Relaxed structures: amorphous Hf68Al26Zr6 oxynitride with 29% N

A learned potential made each cell by melting and quenching, and DFT then relaxed it at 0 K.

A cell of the glass, with its volume free (Al10Hf26N18O44Zr2), relaxed in r2SCAN+rVV10:
100
Lattice="10.6491 0 0 0 10.6491 0 0 0 10.6491" pbc="T T T"
N 3.85 10.502 0.027
O 6.747 10.162 0.29
Hf 7.385 3.155 0.434
N 5.614 4.699 0.395
N 2.752 5.456 0.652
Al 9.156 5.727 0.656
O 9.843 7.417 0.747
O 4.747 7.837 0.68
Hf 8.255 8.853 0.656
O 0.129 5.143 0.856
O 1.834 8.262 0.851
Hf 1.425 3.723 1.284
Hf 6.382 6.382 1.287
O 3.203 2.519 1.429
O 5.675 2.392 1.533
Hf 5.055 9.725 1.581
Hf 3.354 7.048 1.941
N 8.001 5.325 1.985
O 8.205 2.481 2.136
Hf 4.516 4.055 2.163
O 6.933 8.244 2.314
O 9.25 9.571 2.303
O 0.907 2.032 2.383
Hf 0.251 8.255 2.645
O 3.327 10.551 2.711
Al 2.573 1.443 2.806
N 5.005 6.009 2.795
O 6.243 0.118 2.853
O 2.628 4.447 3.214
O 4.469 8.505 3.274
Hf 6.732 2.055 3.359
N 2.048 7.474 3.429
Hf 7.705 9.631 3.711
N 10.118 6.776 3.814
O 0.019 4.138 3.937
Hf 8.719 5.008 3.868
N 5.084 3.289 3.959
O 0.943 9.752 3.978
Al 0.563 2.469 4.073
Hf 1.29 5.84 4.348
Zr 5.675 7.121 4.439
Hf 2.964 9.334 4.416
N 2.31 2.006 4.606
O 7.651 6.55 4.711
N 7.649 3.433 4.821
Al 3.398 3.494 4.761
O 7.471 0.69 4.89
O 10.055 1.547 4.979
O 9.151 9.149 5.043
O 6.467 8.884 5.165
O 4.198 0.054 5.475
Al 5.995 3.845 5.585
O 5.358 5.5 5.636
Hf 10.56 10.39 5.737
O 2.546 4.717 5.823
Hf 9.43 7.25 5.911
N 3.586 7.755 5.937
N 0.83 6.61 6.212
Zr 8.499 2.157 6.313
O 9.44 5.188 6.259
O 4.504 2.942 6.387
O 1.871 10.122 6.429
Hf 5.951 10.422 6.382
Hf 2.939 1.366 6.679
Hf 3.875 6.042 6.844
O 10.437 8.743 7.09
N 6.915 1.334 7.296
Hf 0.813 4.781 7.342
Hf 1.813 8.115 7.333
O 1.467 2.63 7.434
O 6.753 3.933 7.384
N 9.699 0.565 7.559
O 7.979 6.977 7.585
O 9.642 3.342 7.768
Al 5.534 2.528 7.968
Hf 8.372 5.008 8.043
N 4.246 0.975 8.195
N 6.147 9.399 8.226
N 2.386 6.03 8.433
O 5.255 6.464 8.414
Al 6.633 7.653 8.585
Al 10.344 9.701 8.638
O 10.405 5.675 8.831
O 3.149 8.887 8.752
Hf 0.011 1.924 8.963
O 4.13 3.514 8.979
Al 4.522 9.953 8.965
Hf 7.558 0.513 9.133
O 0.815 8.307 9.206
O 0.935 0.097 9.54
O 8.923 9.586 9.612
N 6.256 2.054 9.72
Hf 4.154 5.302 9.75
O 8.886 1.878 10.031
O 8.333 4.723 10.045
O 1.221 2.982 10.169
Hf 1.103 6.515 10.153
Al 2.174 9.528 10.163
Hf 4.336 1.867 10.339
O 7.262 7.341 10.273

A cell of the glass, with its volume free (Al10Hf26N18O44Zr2), relaxed in r2SCAN+rVV10:
100
Lattice="10.6486 0 0 0 10.6486 0 0 0 10.6486" pbc="T T T"
O 1.815 7.345 0.006
N 5.088 8.369 0.053
Hf 4.31 4.314 0.498
N 3.398 2.46 0.627
Al 9.82 4.762 0.638
Hf 9.258 7.883 0.748
Hf 6.222 6.819 0.785
O 4.503 0.136 0.867
Hf 7.345 3.47 0.914
O 9.409 9.95 0.934
Al 7.836 0.188 0.952
N 0.98 4.548 1.037
O 1.694 9.781 1.187
O 3.832 6.225 1.276
N 0.918 1.722 1.602
O 7.846 1.742 1.806
Al 5.168 9.436 1.84
Hf 2.906 0.833 1.895
N 6.022 4.86 1.891
Hf 1.758 6.507 1.907
O 8.75 4.531 1.981
O 7.904 7.159 2.014
N 6.962 9.928 2.311
Hf 0.143 10.638 2.287
O 0.01 7.665 2.473
O 5.558 7.741 2.725
Hf 1.363 3.363 2.992
O 2.769 7.682 3.123
O 2.61 5.053 3.205
O 4.051 10.155 3.245
N 2.949 2.22 3.405
Al 7.127 8.436 3.44
Hf 4.369 6.114 3.46
Hf 7.529 5.336 3.566
O 9.523 0.444 3.801
Hf 7.508 0.852 3.773
O 1.472 10.29 3.872
O 5.784 1.93 3.974
O 10.403 5.3 4.219
Hf 10.241 7.269 4.427
O 0.264 2.592 4.544
N 8.084 3.665 4.55
Hf 4.021 1.117 4.614
N 8.097 7.228 4.551
N 5.752 5.149 4.766
Hf 2.82 8.77 4.812
O 6.937 9.661 4.862
Al 9.792 3.852 5.063
O 4.259 7.334 5.12
Zr 0.292 0.459 5.512
O 1.364 7.41 5.479
Hf 6.467 3.257 5.709
N 10.005 9.199 5.709
O 7.483 1.325 5.789
O 4.14 10.03 5.908
O 2.465 1.422 6.116
O 4.95 1.888 6.342
Hf 8.231 8.446 6.333
O 2.057 4.295 6.392
O 1.671 9.717 6.539
Zr 6.167 0.001 6.611
Hf 5.368 6.407 6.602
O 9.875 4.113 6.834
Hf 3.37 3.065 7.088
N 9.438 7.08 7.229
O 6.24 8.221 7.18
O 5.004 4.309 7.278
Hf 0.587 8.08 7.309
O 10.253 1.165 7.362
Al 0.779 4.734 7.402
Hf 3.064 0.042 7.738
O 7.259 3.078 7.692
O 7.805 10.009 7.75
O 6.996 5.683 7.793
O 3.925 6.855 7.798
O 1.115 6.266 8.206
Hf 9.118 2.844 8.384
N 5.02 10.563 8.394
N 3.176 1.964 8.742
Al 6.212 4.299 8.669
Hf 8.629 6.21 8.848
Al 10.237 0.227 8.894
O 2.687 8.954 8.909
O 0.576 3.815 8.982
O 10.582 9.107 9.144
Hf 6.416 9.166 9.182
O 1.267 0.494 9.555
Hf 3.68 7.125 9.693
O 9.286 1.407 9.764
O 2.904 5.024 9.787
N 8.536 4.197 9.932
Al 1.17 5.61 9.907
O 5.427 5.691 9.871
Hf 4.886 1.352 9.973
N 7.699 7.64 10.022
N 5.827 3.172 10.143
Al 1.493 9.325 10.145
O 6.807 0.209 10.222
Hf 1.623 2.486 10.262
N 10.101 6.356 10.43

A cell of the glass, with its volume free (Al10Hf25N18O44Zr3), relaxed in r2SCAN+rVV10:
100
Lattice="10.6634 0 0 0 10.6634 0 0 0 10.6634" pbc="T T T"
O 5.558 2.756 0.059
N 8.92 2.669 0.207
O 2.616 3.23 0.248
Hf 9.497 6.35 0.179
N 9.124 9.747 0.589
N 3.704 0.277 0.918
O 7.749 5.197 0.99
O 0.691 1.378 1.286
Hf 6.15 6.511 1.252
O 10.573 7.63 1.309
Zr 1.456 4.455 1.414
O 7.833 7.721 1.383
Hf 5.355 1.247 1.519
O 2.078 8.687 1.526
O 4.553 5.051 1.624
Hf 8.554 3.595 1.928
O 10.163 4.946 2.126
O 2.097 6.064 2.444
O 6.826 2.636 2.482
N 4.944 8.108 2.498
Hf 3.499 9.695 2.53
Al 1.203 7.572 2.644
Zr 9.122 8.802 2.663
O 4.116 2.439 2.829
O 1.527 3.232 3.066
O 7.753 10.235 3.223
O 9.268 2.084 3.279
O 6.071 5.773 3.298
N 5.205 0.132 3.38
Hf 0.588 1.363 3.366
Hf 5.27 3.872 3.541
Hf 3.912 6.653 3.521
O 10.393 7.346 3.661
O 0.053 10.013 3.737
Al 10.003 5.643 3.76
O 2.52 0.335 3.917
O 2.417 8.138 3.959
Hf 6.128 8.987 4.034
Hf 7.547 1.337 4.128
O 7.798 7.846 4.072
O 8.446 4.952 4.15
Al 4.102 1.338 4.4
N 3.814 4.922 4.735
N 5.92 2.38 4.889
O 0.448 4.996 4.886
Hf 2.161 3.686 5.096
Hf 7.133 6.142 5.062
O 0.603 2.061 5.25
N 5.021 7.496 5.214
Hf 1.39 9.325 5.362
O 8.479 0.729 5.894
N 3.432 2.239 5.979
O 6.229 9.815 5.997
Al 4.445 6.038 6.352
O 0.182 8.163 6.363
Al 10.613 4.554 6.467
N 6.007 4.939 6.463
O 3.144 9.349 6.566
Hf 5.301 2.932 6.745
O 8.09 6.729 6.709
Al 4.911 8.785 6.711
Hf 10.174 1.366 6.948
O 9.548 3.275 6.92
O 1.011 10.641 6.905
N 1.675 4.225 7.074
Al 7.348 0.044 7.15
O 3.182 6.511 7.564
O 5.52 7.226 7.691
Al 2.564 2.623 7.769
O 10.128 5.593 7.767
Hf 9.475 7.748 7.784
N 6.189 1.373 7.878
Al 2.311 10.155 8.103
Hf 6.972 5.817 8.244
O 8.131 9.401 8.16
O 4.047 3.619 8.382
O 5.033 9.416 8.44
O 0.833 2.349 8.644
Hf 1.49 5.841 8.59
N 3.261 1.015 8.689
N 8.948 1.307 8.659
O 7.703 4.005 8.797
Al 4.984 0.41 8.961
Hf 9.84 3.551 9.04
O 2.647 8.703 9.245
N 0.188 7.376 9.291
Hf 4.265 7.499 9.255
N 8.147 7.078 9.441
Hf 7.247 2.167 9.535
N 0.922 10.555 9.652
O 5.593 5.744 9.858
O 2.915 5.936 10.119
Hf 7.479 8.961 10.196
Hf 4.266 4.272 10.315
N 0.256 4.827 10.278
O 6.338 0.305 10.415
Zr 9.908 0.746 10.502
Hf 2.281 1.24 10.53
Hf 1.003 8.751 10.477
O 5.645 8.1 10.648

A cell of the glass, with its volume free (Al10Hf26N18O44Zr2), relaxed in r2SCAN+rVV10:
100
Lattice="10.7522 0 0 0 10.7522 0 0 0 10.7522" pbc="T T T"
Hf 6.941 4.345 0.347
N 8.501 7.018 0.367
O 9.518 9.728 0.369
N 7.382 2.289 0.585
Hf 1.361 2.707 0.836
N 10.069 1.728 1.144
Hf 7.775 8.836 1.06
O 6.449 10.556 1.195
O 3.815 6.956 1.3
Zr 9.857 5.777 1.496
O 1.735 0.735 1.586
N 5.518 4.981 1.748
O 0.072 7.743 1.704
O 3.608 9.797 1.723
O 0.434 4.251 1.82
O 8.384 4.271 1.94
Hf 2.217 8.096 1.886
Hf 10.623 10.543 1.882
N 2.853 3.329 2.24
O 6.146 8.339 2.266
Al 5.283 9.887 2.328
Hf 8.441 2.094 2.527
Hf 5.216 6.678 2.934
O 8.898 9.083 2.926
Al 1.701 4.6 2.996
O 1.795 6.442 3.048
Hf 4.565 3.686 3.171
N 1.225 9.454 3.258
O 9.713 0.624 3.481
Hf 2.618 0.21 3.575
N 9.746 5.982 3.557
O 7.243 0.814 3.715
O 6.632 3.221 3.809
Hf 10.462 7.905 3.817
O 3.784 7.916 3.943
O 4.762 10.6 3.861
Hf 8.134 4.732 4.116
O 4.105 5.33 4.148
O 9.384 2.952 4.212
O 6.819 6.267 4.178
O 1.451 1.659 4.321
Hf 8.274 10.114 4.734
O 4.217 2.453 4.807
N 1.47 4.556 4.804
Al 10.499 1.623 4.876
O 6.516 8.803 5.031
Hf 2.564 6.499 5.088
Hf 6.124 1.801 5.232
Al 10.615 5.379 5.168
O 9.023 8.28 5.493
Hf 4.573 9.125 5.534
O 2.904 10.417 5.519
N 0.619 7.087 5.57
O 9.98 0.047 5.825
Hf 2.237 2.985 6.016
N 8.91 5.175 5.988
Hf 7.216 7.145 6.108
O 7.287 0.217 6.27
O 0.473 2.092 6.575
N 3.496 7.603 6.656
N 6.044 5.587 6.848
N 6.988 2.711 6.861
Al 3.252 0.329 7.15
Hf 10.072 7.633 7.168
O 4.843 10.315 7.181
N 3.462 2.085 7.43
O 1.978 4.516 7.371
Hf 7.616 4.545 7.531
Al 4.824 6.656 7.649
O 5.973 8.091 7.592
Zr 0.088 0.309 7.656
Al 7.496 1.18 7.717
N 8.444 6.818 8.022
N 1.935 10.236 8.117
O 10.095 9.23 8.387
O 9.121 1.201 8.539
O 0.887 7.141 8.478
Hf 2.606 8.31 8.509
Al 5.743 9.565 8.679
O 6.537 0.466 9.034
Hf 1.213 4.981 9.137
O 3.703 6.546 9.058
Hf 3.687 2.655 9.339
O 8.259 4.108 9.482
Al 7.46 7.147 9.536
O 4.158 9.343 9.524
O 0.111 3.438 9.81
O 6.177 6.003 9.918
O 6.892 8.788 9.916
O 2.018 1.55 9.951
O 5.288 3.71 9.984
Hf 9.189 2.386 10.154
N 2.642 4.214 10.307
Hf 10.56 8.069 10.27
O 4.467 1.19 10.598
O 0.294 6.106 10.588
Hf 2.866 10.567 10.612
Al 6.223 1.027 10.708
Hf 4.263 5.495 10.728
N 1.677 8.822 10.681

A cell of the glass, with its volume free (Al10Hf26N18O44Zr2), relaxed in r2SCAN+rVV10:
100
Lattice="10.6064 0 0 0 10.6064 0 0 0 10.6064" pbc="T T T"
Al 6.775 6.802 0.075
O 2.213 7.25 0.338
N 1.745 9.878 0.305
O 4.531 10.333 0.344
O 9.701 1.424 0.362
Hf 6.203 3.644 0.537
N 1.443 4.208 0.486
Hf 10.045 3.564 0.716
O 10.201 7.825 0.876
O 7.407 0.117 1.145
Al 8.812 8.953 1.298
O 7.837 2.887 1.433
Al 1.241 8.346 1.351
Hf 2.787 0.72 1.498
Al 3.138 4.012 1.51
O 9.185 5.168 1.517
O 6.298 5.594 1.51
N 7.263 7.945 1.521
Hf 5.824 9.598 1.759
O 4.06 8.48 1.937
O 4.894 3.208 2.01
Hf 8.746 1.224 2.267
O 10.273 2.531 2.637
O 2.51 2.602 2.568
O 4.441 0.572 2.674
N 3.271 5.409 2.725
Zr 4.793 6.66 2.683
O 9.457 9.889 2.675
Hf 7.979 6.064 2.821
O 1.905 0.169 3.243
N 1.545 8.131 3.154
O 5.721 9.304 3.711
Hf 4.357 2.43 3.802
Hf 3.345 9.486 3.81
O 7.544 1.235 3.925
O 9.136 7.234 3.958
O 6.244 6.283 4.078
Hf 0.885 2.793 4.202
O 0.719 4.693 4.21
Hf 2.009 6.271 4.154
Hf 10.484 8.766 4.172
O 3.818 7.516 4.379
O 8.373 4.875 4.562
O 5.798 3.513 4.786
O 4.409 0.787 5.136
O 2.835 2.932 5.111
Hf 7.85 2.953 5.214
Hf 6.318 10.54 5.197
Al 9.436 6.201 5.54
N 9.888 2.325 5.656
N 0.072 10.038 5.666
N 0.491 7.272 5.769
O 2.69 9.405 5.758
Hf 6.39 5.496 5.956
N 2.878 5.799 6.048
O 7.846 9.445 5.967
Hf 9.15 0.409 6.409
Al 3.208 4.03 6.444
N 7.004 1.432 6.503
Hf 3.825 7.705 6.461
O 5.267 9.35 6.51
N 8.012 6.696 6.666
Al 1.092 9.107 6.937
Hf 3.494 0.353 7.012
N 7.52 4.021 7.035
O 10.057 5.041 6.962
O 4.818 4.389 7.216
Hf 1.257 6.132 7.338
N 5.469 6.864 7.333
O 1.667 3.774 7.387
Hf 6.955 8.348 7.466
Hf 6.042 2.709 7.75
Zr 10.312 3.005 7.71
O 1.658 0.103 7.794
N 3.945 2.117 7.995
N 2.502 7.929 8.032
N 9.384 1.1 8.278
Hf 8.401 5.431 8.38
O 10.526 8.963 8.352
O 4.171 10.14 8.666
O 7.03 9.8 8.831
Hf 4.741 5.724 8.948
O 2.612 5.41 8.955
O 0.921 2.168 9.247
O 0.066 6.38 9.226
Hf 2.565 3.283 9.298
O 9.398 3.883 9.376
O 8.088 7.304 9.386
Hf 0.354 0.178 9.463
Al 4.595 1.013 9.638
N 6.621 5.119 9.586
Al 9.806 7.963 9.646
Hf 7.921 0.658 9.725
N 6.235 1.983 9.701
Hf 3.351 8.717 9.928
O 5.06 7.397 10.141
Al 1.439 5.855 10.287
O 9.256 9.658 10.301
O 4.183 4.287 10.478
O 3.3 1.891 10.575

A cell of the glass, with its volume free (Al10Hf26N18O44Zr2), relaxed in r2SCAN+rVV10:
100
Lattice="10.6355 0 0 0 10.6355 0 0 0 10.6355" pbc="T T T"
O 9.128 5.108 0.114
Hf 2.443 7.026 0.112
O 7.899 7.61 0.111
O 0.398 3.018 0.243
Al 4.272 4.173 0.241
O 0.342 7.699 0.369
O 2.321 9.163 0.357
O 7.416 10.172 0.388
N 4.762 7.138 0.485
Hf 7.142 5.675 0.736
N 2.655 4.692 0.91
N 7.843 2.083 1.137
Hf 6.296 8.675 1.377
O 10.525 10.582 1.446
Hf 3.494 0.436 1.538
Al 0.845 9.008 1.52
Hf 9.597 3.664 1.575
N 5.429 4.538 1.557
O 5.231 1.526 1.709
Hf 8.592 0.372 2.051
O 2.55 7.222 2.171
N 7.912 4.532 2.341
O 6.577 6.874 2.339
Hf 6.484 2.942 2.499
Al 2.142 3.88 2.509
Hf 4.462 6.169 2.452
O 4.873 9.567 2.453
N 2.369 2.012 2.586
O 2.051 9.902 2.688
N 0.408 4.652 2.884
O 0.095 8.173 3.018
N 7.579 9.355 2.961
O 9.87 2.173 3.063
Hf 0.873 0.878 3.268
N 2.98 5.096 3.741
Hf 1.34 6.544 3.667
O 9.573 10.622 3.938
Zr 7.396 5.561 4.022
Al 9.233 8.76 3.972
N 7.075 1.468 4.071
Zr 5.991 10.255 4.136
O 5.787 3.865 4.322
Al 2.526 9.425 4.328
O 8.636 7.059 4.438
N 5.423 6.346 4.455
Al 10.441 4.282 4.591
O 3.926 10.415 4.599
O 8.714 4.047 4.773
Hf 8.961 1.801 4.98
O 2.441 7.837 5.007
O 1.507 0.086 5.125
Hf 4.13 4.899 5.351
O 0.37 5.784 5.389
O 9.9 8.664 5.651
O 6.392 9.048 5.72
Hf 5.913 2.481 5.766
O 0.165 2.998 5.787
N 3.745 2.782 6.065
O 5.487 0.612 6.205
Hf 5.972 7.167 6.245
Hf 3.169 0.754 6.329
Hf 9.539 6.8 6.386
O 9.324 0.458 6.481
O 7.562 5.923 6.491
O 7.791 2.53 6.588
N 4.147 6.402 6.889
Al 2.843 7.755 6.991
O 3.832 9.416 7.139
O 5.702 3.951 7.21
O 1.111 7.89 7.314
Hf 10.6 9.551 7.347
Al 5.676 9.821 7.284
Al 0.247 3.632 7.491
O 9.745 5.095 7.818
N 1.552 0.144 8.006
Hf 8.425 1.262 8.09
Hf 7.555 4.351 8.053
O 3.997 1.096 8.221
Hf 3.859 3.137 8.201
N 9.274 7.933 8.214
N 6.158 8.218 8.22
O 6.801 0.058 8.496
O 9.9 2.527 8.452
N 1.766 3.198 8.526
O 3.152 7.854 8.964
O 7.266 2.592 9.137
Hf 5.008 6.684 9.094
O 9.611 10.534 9.086
Hf 7.822 8.926 9.233
Hf 3.145 10.008 9.236
O 3.894 4.953 9.289
N 6.682 5.475 9.367
Hf 0.739 1.397 9.474
O 1.155 5.792 9.587
Hf 9.966 6.578 9.692
O 4.74 2.691 10.054
Al 1.575 4.165 10.14
Hf 6.227 1.318 10.437
O 2.392 0.955 10.52
O 4.777 10.382 10.495
